Hexagonal Ag3InSn2 from first principles

Ag3InSn2 was derived from Ni3InSn2 (P6/mmm; itself a constructed crystal) by replacing Ni by Ag.

The geometry is from PBEsol (VASP, 450 eV cutoff) under symmetry constraints. Values from the machine-learned potential MACE-MPA-0 and r2SCAN (VASP) follow a separate relaxation.

Computing times, on virtual CPUs of a shared Intel Xeon server
Method | k-points | One run
PBEsol (VASP) | 9×9×9 | 3.3 min on 1 CPU
r2SCAN (VASP) | 9×9×9 | 2.8 min on 6 CPUs
HSE06 (VASP) | 8×8×8 | 32 min on 16 CPUs
MACE-MPA-0 | n/a | under 1 s on 1 CPU
One run is the wall time to compute the 6-atom cell from scratch, at fixed geometry with those k-points, plus any analysis of its bands, orbitals and charges, which differs between methods. HSE06 (VASP) takes its exact exchange from every second k-point along each axis.

A machine-learned potential finds that this structure, once disturbed, distorts and gains at least 32 meV per atom. The density of states is a broadened average over interpolated bands, and can be 20% or more from the value at the Fermi level itself.

The crystal is hexagonal (P6/mmm). Its primitive cell in extended XYZ format, in Å:
6
Lattice="5.7357 0 0 -2.8679 4.9673 0 0 0 4.8455" pbc="T T T"
Ag 2.868 0 0
Ag 1.434 2.484 0
Ag -1.434 2.484 0
In 0 0 0
Sn 0 3.312 2.423
Sn 2.868 1.656 2.423

At 0 K, PBEsol finds no imaginary vibration at the zone centre, though MACE-MPA-0 finds it unstable, with imaginary vibration at the zone centre (down to 27i cm⁻¹). In PBEsol it is unstable against its elements.

Property | PBEsol | MACE-MPA-0 | r2SCAN
Formation energy (eV/atom) | 0.031 | 0.053 | 0.095
Volume per atom (Å³) | 23.01 | 24.78 | 23.76
Bulk modulus (GPa) | 70 | 47 | 64
Density of states at E_F (states/eV per atom) | 0.35 | n/a | 0.34
Shear modulus (GPa) | 17 | 10 | 15
Debye temperature from elasticity (K) | 172 | 132 | 164
Highest phonon at Γ (cm⁻¹) | 172 | 153 | n/a

It has no band gap in PBEsol. It has none in HSE06 either.